Relaxed structures: Fd-3m ZnGa2O4(100) on I-43d Th3P4(100)

2 cells of ZnGa2O4(100) on 1 of Th3P4(100), with [001] along [001]; the film is strained by +3.9% and +3.9% in the plane and −4.7% along its normal. The learned potential PET-MAD placed the film on the substrate, for up to three pairs of terminations. DFT then relaxed up to 6 Å on each side of the interface, with the rest of the substrate held and the rest of the film rigid, and the same atoms of each slab alone.

The interface (36 Ga, 72 O, 44 P, 33 Th and 18 Zn atoms), relaxed in r2SCAN+rVV10:
203
Lattice="8.6495 0 0 0 8.6495 0 0 0 56" pbc="T T F"
Th 4.012 1.067 7.036
P 3.296 7.074 7.203
P 1.468 1.735 7.397
Th 2.147 4.501 8.004
P 4.912 3.606 8.114
P 8.042 4.973 8.278
Th 7.559 2.199 8.902
Th 5.563 6.391 8.863
P 7.952 8.011 9.523
P 4.982 0.603 9.573
Th 2.078 8.625 9.911
P 1.489 2.854 10.412
P 2.863 5.871 10.395
Th 4.309 3.215 11.043
Th 8.644 5.421 11.067
P 7.156 2.82 11.678
P 5.806 5.821 11.684
Th 6.491 8.647 12.1
P 3.647 0.678 12.518
P 0.678 7.971 12.518
Th 1.081 2.162 13.196
Th 3.244 6.487 13.196
P 3.647 3.647 13.874
P 0.678 5.003 13.874
Th 6.487 4.325 14.277
P 7.165 1.484 14.68
P 5.809 7.165 14.68
Th 4.325 1.081 15.358
Th 0 7.568 15.358
P 1.484 1.484 16.037
P 2.841 7.165 16.037
Th 2.162 4.325 16.439
P 5.003 3.647 16.842
P 7.971 5.003 16.842
Th 7.568 2.162 17.521
Th 5.406 6.487 17.521
P 5.003 0.678 18.199
P 7.971 7.971 18.199
Th 2.162 0 18.602
P 1.484 2.841 19.005
P 2.841 5.809 19.005
Th 4.325 3.244 19.683
Th 0 5.406 19.683
P 7.165 2.841 20.361
P 5.809 5.809 20.361
Th 6.487 0 20.764
P 3.647 0.678 21.167
P 0.678 7.971 21.167
Th 1.081 2.162 21.845
Th 3.244 6.487 21.845
P 3.647 3.647 22.524
P 0.678 5.003 22.524
Th 6.487 4.325 22.927
P 7.165 1.484 23.329
P 5.809 7.165 23.329
Th 4.325 1.081 24.008
Th 0 7.568 24.008
P 1.484 1.484 24.686
P 2.841 7.165 24.686
Th 2.172 4.296 25.091
P 4.953 3.589 25.493
P 8.008 5.036 25.525
Th 5.408 6.39 26.071
Th 7.476 2.22 26.152
P 5 0.586 26.854
P 8.047 8.035 26.89
Th 2.186 0.184 27.287
P 2.829 6.048 27.488
P 1.308 2.851 27.649
Th 0.227 5.484 28.368
P 6.052 5.578 28.849
P 6.677 3.508 28.938
Th 3.625 4.103 29.296
Th 6.327 8.461 29.296
P 3.349 1.312 30.222
O 1.289 4.223 30.249
P 0.63 7.81 30.165
Th 0.527 2.175 30.592
O 3.36 5.702 30.862
Ga 3.261 7.582 30.865
O 5.182 7.692 30.934
O 7.019 1.334 30.958
Ga 6.229 3.098 31.183
Zn 1.923 4.965 31.958
Zn 6.03 0.102 32.308
O 7.698 3.757 32.416
O 0.971 1.322 32.742
Ga 0.761 7.923 32.681
Ga 2.999 1.32 32.778
Ga 4.811 3.908 32.842
O 2.824 7.943 32.751
O 2.951 3.526 32.918
O 4.901 1.399 33.035
Ga 7.323 5.62 33.019
O 0.654 5.929 32.96
O 7.434 7.669 32.981
O 5.436 5.644 33.094
Zn 8.414 2.522 33.892
Zn 4.097 6.85 33.907
O 3.033 1.563 34.791
O 4.956 3.472 34.778
O 0.695 7.834 34.774
O 7.181 1.333 34.89
Ga 5.1 1.477 34.892
Ga 2.899 3.541 34.883
O 0.926 3.735 34.927
O 2.844 5.642 34.908
Ga 0.852 5.831 34.896
O 7.501 5.835 34.922
Ga 7.35 7.907 34.904
O 5.294 8.053 34.938
Zn 1.874 0.357 35.843
Zn 6.177 4.669 35.857
O 5.26 1.317 36.818
O 2.849 3.742 36.819
O 0.936 5.642 36.818
O 7.174 8.067 36.819
Ga 7.297 1.448 36.858
O 0.684 1.58 36.897
O 7.423 3.481 36.897
Ga 0.81 3.61 36.857
Ga 2.972 5.773 36.858
O 5.009 5.904 36.897
O 3.099 7.806 36.897
Ga 5.135 7.935 36.857
Zn 4.054 2.528 37.849
Zn 8.379 6.853 37.849
Ga 0.811 1.449 38.841
O 7.427 1.573 38.801
O 0.679 3.485 38.801
Ga 7.298 3.609 38.84
Ga 5.136 5.774 38.841
O 3.102 5.898 38.801
O 5.004 7.81 38.801
Ga 2.973 7.934 38.84
O 2.842 1.322 38.879
O 5.265 3.736 38.88
O 7.167 5.647 38.879
O 0.94 8.061 38.88
Zn 6.215 0.367 39.832
Zn 1.891 4.691 39.832
O 0.936 1.317 40.783
Ga 2.972 1.448 40.824
Ga 5.135 3.61 40.823
O 7.174 3.742 40.784
O 5.26 5.642 40.783
Ga 7.297 5.773 40.824
Ga 0.81 7.935 40.823
O 2.849 8.067 40.784
O 5.009 1.58 40.863
O 3.099 3.481 40.863
O 0.684 5.904 40.863
O 7.423 7.806 40.863
Zn 8.379 2.528 41.815
Zn 4.054 6.853 41.815
O 7.167 1.322 42.845
Ga 5.136 1.449 42.807
O 3.102 1.573 42.767
O 5.004 3.485 42.767
Ga 2.973 3.609 42.806
O 0.94 3.736 42.846
O 2.842 5.647 42.845
Ga 0.811 5.774 42.807
O 7.427 5.898 42.767
O 0.679 7.81 42.767
Ga 7.298 7.934 42.806
O 5.265 8.061 42.846
Zn 1.889 0.37 43.753
Zn 6.214 4.694 43.753
O 5.264 1.317 44.756
Ga 7.296 1.464 44.785
O 0.67 1.567 44.769
O 7.433 3.494 44.765
Ga 0.823 3.604 44.795
O 2.849 3.739 44.761
O 0.939 5.642 44.756
Ga 2.971 5.789 44.785
O 4.995 5.892 44.769
O 3.108 7.819 44.765
Ga 5.148 7.928 44.795
O 7.173 8.064 44.761
Zn 4.001 2.465 45.76
Zn 8.326 6.789 45.76
Ga 0.825 1.408 46.687
O 7.473 1.663 46.725
Ga 7.292 3.682 46.675
Ga 5.149 5.733 46.687
O 3.149 5.988 46.725
Ga 2.967 8.007 46.675
O 2.744 1.269 46.791
O 0.669 3.448 46.758
O 7.069 5.594 46.791
O 4.994 7.773 46.758
O 5.283 3.723 46.92
O 0.958 8.048 46.92
Zn 6.243 0.399 47.906
Zn 1.919 4.723 47.906
Ga 4.364 2.895 48.569
Ga 0.039 7.219 48.569
O 5.014 1.359 48.887
O 0.689 5.684 48.887
O 3.292 4.142 49.013
O 7.617 8.467 49.013

The strained slab of Fd-3m ZnGa2O4(100) alone (36 Ga, 72 O and 18 Zn atoms), relaxed in r2SCAN+rVV10:
126
Lattice="8.6495 0 0 0 8.6495 0 0 0 32" pbc="T T F"
O 6.745 1.811 6.847
O 2.398 6.153 6.847
O 0.943 3.431 6.983
O 5.255 7.758 6.983
Ga 8.023 2.853 7.277
Ga 3.683 7.189 7.274
Zn 6.198 0.394 7.918
Zn 1.874 4.724 7.916
O 7.208 3.765 8.927
O 2.881 8.092 8.931
O 1.001 1.213 9.05
O 4.935 1.62 9.11
O 3.149 3.474 9.077
Ga 5.196 3.618 9.146
O 5.329 5.535 9.052
O 0.611 5.944 9.112
O 7.473 7.796 9.078
Ga 0.869 7.943 9.145
Ga 2.91 1.45 9.16
Ga 7.237 5.771 9.161
Zn 8.46 2.475 10.062
Zn 4.136 6.798 10.06
Ga 5.132 1.443 11.044
Ga 2.993 3.63 11.036
Ga 0.807 5.769 11.045
Ga 7.316 7.954 11.036
O 7.182 1.326 11.076
O 3.1 1.587 11.07
O 5.03 3.468 11.065
O 0.955 3.739 11.079
O 2.858 5.65 11.076
O 7.426 5.912 11.07
O 0.704 7.794 11.064
O 5.278 8.063 11.079
Zn 1.898 0.368 12.072
Zn 6.223 4.692 12.072
O 5.271 1.321 12.989
Ga 7.308 1.452 13.029
Ga 0.821 3.614 13.028
O 2.86 3.745 12.99
O 0.946 5.646 12.989
Ga 2.983 5.776 13.029
Ga 5.146 7.939 13.028
O 7.184 8.07 12.99
O 0.695 1.583 13.069
O 7.434 3.485 13.068
O 5.019 5.908 13.069
O 3.109 7.81 13.068
Zn 4.065 2.532 14.02
Zn 8.39 6.857 14.02
Ga 0.822 1.453 15.012
O 7.438 1.577 14.972
O 0.69 3.489 14.973
Ga 7.309 3.613 15.011
Ga 5.146 5.777 15.012
O 3.113 5.902 14.972
O 5.015 7.814 14.973
Ga 2.984 7.938 15.011
O 2.853 1.326 15.05
O 5.276 3.74 15.051
O 7.178 5.65 15.05
O 0.951 8.065 15.051
Zn 6.226 0.37 16.003
Zn 1.901 4.695 16.003
O 0.946 1.321 16.954
Ga 2.983 1.452 16.995
O 5.019 1.583 17.034
O 3.109 3.485 17.034
Ga 5.146 3.614 16.994
O 7.184 3.745 16.955
O 5.271 5.646 16.954
Ga 7.308 5.776 16.995
O 0.695 5.908 17.034
O 7.434 7.81 17.034
Ga 0.821 7.939 16.994
O 2.86 8.07 16.955
Zn 8.39 2.532 17.986
Zn 4.065 6.857 17.986
O 3.113 1.577 18.938
O 5.015 3.489 18.938
O 7.438 5.902 18.938
O 0.69 7.814 18.938
O 7.178 1.326 19.016
Ga 5.146 1.453 18.978
Ga 2.984 3.613 18.977
O 0.951 3.74 19.017
O 2.853 5.65 19.016
Ga 0.822 5.777 18.978
Ga 7.309 7.938 18.977
O 5.276 8.065 19.017
Zn 1.9 0.373 19.924
Zn 6.224 4.698 19.924
O 5.274 1.321 20.927
O 0.681 1.571 20.941
O 7.443 3.498 20.936
O 2.86 3.743 20.932
O 0.95 5.646 20.927
O 5.006 5.896 20.941
O 3.118 7.823 20.936
O 7.184 8.067 20.932
Ga 7.306 1.468 20.957
Ga 0.834 3.607 20.967
Ga 2.982 5.793 20.957
Ga 5.159 7.932 20.967
Zn 4.012 2.468 21.931
Zn 8.337 6.793 21.931
Ga 7.303 3.686 22.846
Ga 2.978 8.01 22.846
Ga 0.835 1.411 22.858
O 7.484 1.667 22.896
O 0.68 3.452 22.929
Ga 5.16 5.736 22.858
O 3.159 5.991 22.896
O 5.005 7.776 22.929
O 2.755 1.272 22.962
O 7.08 5.597 22.962
O 5.294 3.727 23.091
O 0.969 8.052 23.091
Zn 6.254 0.402 24.077
Zn 1.929 4.727 24.077
Ga 4.375 2.898 24.741
Ga 0.05 7.223 24.741
O 5.025 1.363 25.058
O 0.7 5.687 25.058
O 3.303 4.146 25.184
O 7.627 8.471 25.184

The interface (36 Ga, 72 O, 44 P, 33 Th and 18 Zn atoms), relaxed in r2SCAN+rVV10:
203
Lattice="8.6495 0 0 0 8.6495 0 0 0 56" pbc="T T F"
Th 4.012 1.067 7.001
P 3.296 7.074 7.168
P 1.468 1.735 7.362
Th 2.147 4.501 7.969
P 4.912 3.606 8.079
P 8.042 4.973 8.243
Th 5.563 6.391 8.828
Th 7.559 2.199 8.867
P 4.982 0.603 9.538
P 7.952 8.011 9.488
Th 2.078 8.625 9.876
P 1.489 2.854 10.376
P 2.863 5.871 10.36
Th 4.309 3.215 11.008
Th 8.644 5.421 11.032
P 7.156 2.82 11.643
P 5.806 5.821 11.649
Th 6.491 8.647 12.065
P 3.647 0.678 12.483
P 0.678 7.971 12.483
Th 1.081 2.162 13.161
Th 3.244 6.487 13.161
P 3.647 3.647 13.839
P 0.678 5.003 13.839
Th 6.487 4.325 14.242
P 7.165 1.484 14.645
P 5.809 7.165 14.645
Th 4.325 1.081 15.323
Th 0 7.568 15.323
P 1.484 1.484 16.002
P 2.841 7.165 16.002
Th 2.162 4.325 16.404
P 5.003 3.647 16.807
P 7.971 5.003 16.807
Th 7.568 2.162 17.486
Th 5.406 6.487 17.486
P 5.003 0.678 18.164
P 7.971 7.971 18.164
Th 2.162 0 18.567
P 1.484 2.841 18.97
P 2.841 5.809 18.97
Th 4.325 3.244 19.648
Th 0 5.406 19.648
P 7.165 2.841 20.326
P 5.809 5.809 20.326
Th 6.487 0 20.729
P 3.647 0.678 21.132
P 0.678 7.971 21.132
Th 1.081 2.162 21.81
Th 3.244 6.487 21.81
P 3.647 3.647 22.489
P 0.678 5.003 22.489
Th 6.487 4.325 22.892
P 7.165 1.484 23.294
P 5.809 7.165 23.294
Th 4.325 1.081 23.973
Th 0 7.568 23.973
P 1.484 1.484 24.651
P 2.841 7.165 24.651
Th 2.142 4.323 25.041
P 7.919 4.912 25.465
P 4.952 3.66 25.56
Th 7.458 2.136 26.247
Th 5.365 6.522 26.215
P 8.026 7.899 26.638
P 4.974 0.726 26.941
Th 2.221 0.008 27.071
P 1.431 2.82 27.61
P 2.72 5.903 27.589
Th 8.581 5.319 28.312
Th 4.125 3.648 28.509
P 8.546 8.209 28.672
P 5.841 5.94 29.041
P 6.726 2.7 29.274
P 3.092 0.308 29.997
Th 6.086 8.575 30.087
Th 0.592 2.003 30.189
O 0.402 4.348 30.356
O 3.655 3.774 30.828
O 8.123 0.281 31.111
Ga 3.881 1.964 31.266
Ga 1.079 5.628 31.489
Zn 6.762 3.119 31.684
Zn 2.564 7.477 31.741
O 5.563 1.576 31.872
O 6.162 7.995 32.583
Ga 3.667 4.345 32.737
O 8.099 6.272 32.731
O 8.339 2.322 32.847
Ga 8.171 8.22 32.813
O 1.704 4.276 32.885
O 5.766 4.346 32.859
Ga 6.035 6.217 32.905
O 3.93 6.269 32.859
O 1.45 0.119 32.982
O 3.376 2.295 33.048
Ga 1.534 2.335 33.219
Zn 4.996 0.843 33.682
Zn 0.477 5.288 34.117
O 8.117 0.029 34.705
Ga 7.987 2.034 34.816
O 3.875 4.385 34.786
O 5.818 6.208 34.832
Ga 3.781 6.404 34.819
O 6.018 2.152 34.868
O 7.883 4.079 34.937
Ga 5.848 4.179 34.855
O 1.726 6.552 34.915
O 3.688 8.421 34.864
Ga 1.624 8.578 34.854
O 1.377 1.951 35.024
Zn 6.977 7.468 35.846
Zn 2.726 3.188 35.884
Ga 5.904 2.054 36.834
O 7.934 2.177 36.795
O 6.034 4.09 36.794
Ga 8.066 4.216 36.833
Ga 1.579 6.378 36.834
O 3.61 6.502 36.795
O 1.71 8.415 36.794
Ga 3.741 8.54 36.833
O 5.772 0.017 36.873
O 3.87 1.927 36.873
O 1.447 4.342 36.873
O 8.195 6.252 36.873
Zn 0.498 0.972 37.825
Zn 4.823 5.296 37.825
O 3.866 0.022 38.778
O 5.778 1.923 38.777
Ga 3.742 2.053 38.816
Ga 1.577 4.215 38.818
O 8.191 4.346 38.778
O 1.453 6.248 38.777
Ga 8.067 6.377 38.816
Ga 5.902 8.54 38.818
O 1.705 2.184 38.855
O 3.615 4.086 38.856
O 6.029 6.508 38.855
O 7.94 8.411 38.856
Zn 6.985 3.135 39.808
Zn 2.66 7.46 39.808
O 1.447 0.017 40.839
O 8.195 1.927 40.839
Ga 1.579 2.054 40.8
O 3.61 2.177 40.76
O 1.71 4.09 40.76
Ga 3.741 4.216 40.799
O 5.772 4.342 40.839
O 3.87 6.252 40.839
Ga 5.904 6.378 40.8
O 7.934 6.502 40.76
O 6.034 8.415 40.76
Ga 8.066 8.54 40.799
Zn 4.823 0.972 41.791
Zn 0.498 5.296 41.791
O 8.191 0.022 42.743
O 1.453 1.923 42.743
O 3.866 4.346 42.743
O 5.778 6.248 42.743
Ga 8.067 2.053 42.782
O 6.029 2.184 42.821
O 7.94 4.086 42.822
Ga 5.902 4.215 42.783
Ga 3.742 6.377 42.782
O 1.705 6.508 42.821
O 3.615 8.411 42.822
Ga 1.577 8.54 42.783
Zn 2.61 3.184 43.768
Zn 6.935 7.508 43.768
O 3.847 1.899 44.668
O 7.936 2.191 44.731
O 6.053 4.096 44.721
O 8.172 6.224 44.668
O 3.611 6.516 44.731
O 1.729 8.421 44.721
Ga 5.899 2.03 44.756
Ga 8.082 4.198 44.764
Ga 1.574 6.354 44.756
Ga 3.757 8.523 44.764
O 5.746 0.034 44.877
O 1.421 4.358 44.877
Zn 0.584 1.071 45.728
Zn 4.909 5.396 45.728
Ga 3.628 2.127 46.529
Ga 7.953 6.452 46.529
O 5.632 2.002 46.675
O 3.709 4.083 46.666
O 1.308 6.327 46.675
O 8.034 8.408 46.666
O 3.779 0.074 46.78
O 1.758 2.272 46.763
O 8.104 4.399 46.78
O 6.083 6.597 46.763
Ga 1.533 4.223 46.93
Ga 5.858 8.548 46.93
Zn 6.535 3.525 47.597
Zn 2.211 7.85 47.597
Ga 8.149 0.034 48.578
Ga 3.824 4.359 48.578
O 6.414 0.245 48.705
O 2.089 4.57 48.705
O 5.471 4.08 49.027
O 1.147 8.405 49.027

The strained slab of Fd-3m ZnGa2O4(100) alone (36 Ga, 72 O and 18 Zn atoms), relaxed in r2SCAN+rVV10:
126
Lattice="8.6495 0 0 0 8.6495 0 0 0 32" pbc="T T F"
O 6.146 2.223 6.594
O 1.44 6.037 6.857
O 1.032 2.637 7.104
O 3.644 4.137 7.188
Ga 1.757 4.333 7.155
Zn 7.797 2.428 7.295
Ga 4.736 2.706 7.467
Zn 2.186 7.108 8.159
O 3.664 1.973 8.808
Ga 1.62 2.035 8.932
O 6.077 8.32 8.995
O 1.395 8.633 9.018
O 8.175 1.744 9.096
O 1.776 4.112 9.13
Ga 3.684 4.503 9.11
O 5.668 4.471 9.062
O 3.817 6.414 9.109
O 7.908 6.532 9.082
Ga 6 6.429 9.184
Ga 7.974 8.43 9.226
Zn 4.871 0.868 9.981
Zn 0.446 5.315 10.041
O 1.48 1.923 10.9
Ga 8.054 2.067 11.009
O 6.008 2.178 11.049
Ga 5.877 4.191 11.002
O 3.859 4.374 11.018
Ga 1.585 8.576 11.027
O 8.217 0.035 11.103
O 7.918 4.072 11.055
O 5.745 6.26 11.076
Ga 3.745 6.446 11.065
O 1.699 6.54 11.062
O 3.602 8.447 11.08
Zn 2.641 3.138 11.997
Zn 6.973 7.469 12.079
O 5.764 0.035 13.05
O 3.862 1.945 13.049
Ga 5.895 2.071 13.01
O 7.926 2.195 12.971
O 6.026 4.108 12.97
Ga 8.058 4.234 13.009
O 1.439 4.36 13.05
O 8.187 6.27 13.049
Ga 1.571 6.396 13.01
O 3.601 6.519 12.971
O 1.701 8.433 12.97
Ga 3.733 8.558 13.009
Zn 0.49 0.989 14.001
Zn 4.815 5.314 14.001
O 3.858 0.04 14.954
O 5.77 1.941 14.953
Ga 3.734 2.071 14.992
O 1.696 2.201 15.031
O 3.607 4.104 15.032
Ga 1.569 4.233 14.993
O 8.183 4.364 14.954
O 1.445 6.266 14.953
Ga 8.059 6.395 14.992
O 6.021 6.526 15.031
O 7.932 8.428 15.032
Ga 5.894 8.557 14.993
Zn 6.976 3.153 15.984
Zn 2.652 7.478 15.984
O 3.601 2.195 16.936
O 1.701 4.108 16.936
O 7.926 6.519 16.936
O 6.026 8.433 16.936
O 1.439 0.035 17.015
O 8.187 1.945 17.015
Ga 1.571 2.071 16.976
Ga 3.733 4.234 16.975
O 5.764 4.36 17.015
O 3.862 6.27 17.015
Ga 5.895 6.396 16.976
Ga 8.058 8.558 16.975
Zn 4.815 0.989 17.967
Zn 0.49 5.314 17.967
O 8.183 0.04 18.919
O 1.445 1.941 18.919
O 3.858 4.364 18.919
O 5.77 6.266 18.919
Ga 8.059 2.071 18.958
O 6.021 2.201 18.997
O 7.932 4.104 18.998
Ga 5.894 4.233 18.959
Ga 3.734 6.395 18.958
O 1.696 6.526 18.997
O 3.607 8.428 18.998
Ga 1.569 8.557 18.959
Zn 2.602 3.202 19.944
Zn 6.927 7.526 19.944
O 3.839 1.917 20.844
O 8.163 6.242 20.844
Ga 5.891 2.048 20.932
O 7.928 2.209 20.907
O 6.045 4.114 20.897
Ga 8.073 4.216 20.94
Ga 1.566 6.372 20.932
O 3.603 6.534 20.907
O 1.72 8.439 20.897
Ga 3.749 8.54 20.94
O 5.738 0.051 21.053
O 1.413 4.376 21.053
Zn 0.576 1.089 21.904
Zn 4.901 5.414 21.904
Ga 3.62 2.145 22.705
Ga 7.945 6.47 22.705
O 3.701 4.101 22.842
O 8.026 8.425 22.842
O 5.624 2.02 22.851
O 1.75 2.29 22.939
O 1.3 6.345 22.851
O 6.074 6.615 22.939
O 3.771 0.092 22.956
O 8.095 4.417 22.956
Ga 1.525 4.241 23.106
Ga 5.85 8.566 23.106
Zn 6.527 3.543 23.773
Zn 2.203 7.868 23.773
Ga 8.14 0.052 24.754
Ga 3.816 4.377 24.754
O 6.406 0.263 24.881
O 2.081 4.588 24.881
O 5.463 4.098 25.203
O 1.138 8.423 25.203
